Relaxed structures: InSe

In InSe, every In atom was replaced by Al, Ga or Hg. Each began in the structure of InSe, and the atoms and the lattice relaxed within its symmetry.

InSe (I4/mmm), unstable to distortion according to a learned potential, relaxed in PBEsol (our DFT code):
{"group": "I4/mmm", "cell": {"a": 4.132, "c": 11.374}, "sites": [["In", "4e", 0, 0, 0.1239], ["Se", "4e", 0, 0, 0.3574]]}

InSe (I4/mmm), unstable to distortion according to a learned potential, relaxed in LDA (GPAW):
{"group": "I4/mmm", "cell": {"a": 4.085, "c": 11.247}, "sites": [["In", "4e", 0, 0, 0.1236], ["Se", "4e", 0, 0, 0.3579]]}

InSe (I4/mmm), unstable to distortion according to a learned potential, relaxed in MS0 (VASP):
{"group": "I4/mmm", "cell": {"a": 4.179, "c": 11.455}, "sites": [["In", "4e", 0, 0, 0.1233], ["Se", "4e", 0, 0, 0.3543]]}

AlSe (I4/mmm), unstable to distortion according to a learned potential, relaxed in PBEsol (our DFT code):
{"group": "I4/mmm", "cell": {"a": 3.827, "c": 10.764}, "sites": [["Al", "4e", 0, 0, 0.1204], ["Se", "4e", 0, 0, 0.351]]}

AlSe (I4/mmm), unstable to distortion according to a learned potential, relaxed in LDA (GPAW):
{"group": "I4/mmm", "cell": {"a": 3.801, "c": 10.691}, "sites": [["Al", "4e", 0, 0, 0.1204], ["Se", "4e", 0, 0, 0.3514]]}

AlSe (I4/mmm), unstable to distortion according to a learned potential, relaxed in MS0 (VASP):
{"group": "I4/mmm", "cell": {"a": 3.851, "c": 10.829}, "sites": [["Al", "4e", 0, 0, 0.1196], ["Se", "4e", 0, 0, 0.3476]]}

GaSe (I4/mmm), unstable to distortion according to a learned potential, relaxed in PBEsol (our DFT code):
{"group": "I4/mmm", "cell": {"a": 3.894, "c": 10.505}, "sites": [["Ga", "4e", 0, 0, 0.1205], ["Se", "4e", 0, 0, 0.3573]]}

GaSe (I4/mmm), unstable to distortion according to a learned potential, relaxed in LDA (GPAW):
{"group": "I4/mmm", "cell": {"a": 3.85, "c": 10.465}, "sites": [["Ga", "4e", 0, 0, 0.1203], ["Se", "4e", 0, 0, 0.3581]]}

GaSe (I4/mmm), unstable to distortion according to a learned potential, relaxed in MS0 (VASP):
{"group": "I4/mmm", "cell": {"a": 3.939, "c": 10.526}, "sites": [["Ga", "4e", 0, 0, 0.122], ["Se", "4e", 0, 0, 0.3562]]}

HgSe (I4/mmm), unstable to distortion according to a learned potential, relaxed in PBEsol (our DFT code):
{"group": "I4/mmm", "cell": {"a": 3.965, "c": 11.723}, "sites": [["Hg", "4e", 0, 0, 0.1319], ["Se", "4e", 0, 0, 0.371]]}

HgSe (I4/mmm), unstable to distortion according to a learned potential, relaxed in LDA (GPAW):
{"group": "I4/mmm", "cell": {"a": 3.938, "c": 11.544}, "sites": [["Hg", "4e", 0, 0, 0.1292], ["Se", "4e", 0, 0, 0.3692]]}

HgSe (I4/mmm), unstable to distortion according to a learned potential, relaxed in r2SCAN (VASP) (doubtful: it relaxed to a cell whose proportions differ from the given one's by over 8%):
{"group": "I4/mmm", "cell": {"a": 3.956, "c": 13.452}, "sites": [["Hg", "4e", 0, 0, 0.1561], ["Se", "4e", 0, 0, 0.369]]}

AlSe (I4/mmm), held on the lattice of InSe, relaxed in PBEsol (our DFT code):
{"group": "I4/mmm", "cell": {"a": 4.132, "c": 11.374}, "sites": [["Al", "4e", 0, 0, 0.1237], ["Se", "4e", 0, 0, 0.3452]]}

AlSe (I4/mmm), held on the lattice of InSe, relaxed in LDA (GPAW):
{"group": "I4/mmm", "cell": {"a": 4.085, "c": 11.247}, "sites": [["Al", "4e", 0, 0, 0.1233], ["Se", "4e", 0, 0, 0.3461]]}

AlSe (I4/mmm), held on the lattice of InSe, relaxed in r2SCAN (VASP):
{"group": "I4/mmm", "cell": {"a": 4.174, "c": 11.51}, "sites": [["Al", "4e", 0, 0, 0.124], ["Se", "4e", 0, 0, 0.3426]]}

AlSe (I4/mmm), held on the lattice of InSe, relaxed in MS0 (VASP):
{"group": "I4/mmm", "cell": {"a": 4.179, "c": 11.457}, "sites": [["Al", "4e", 0, 0, 0.1231], ["Se", "4e", 0, 0, 0.3415]]}
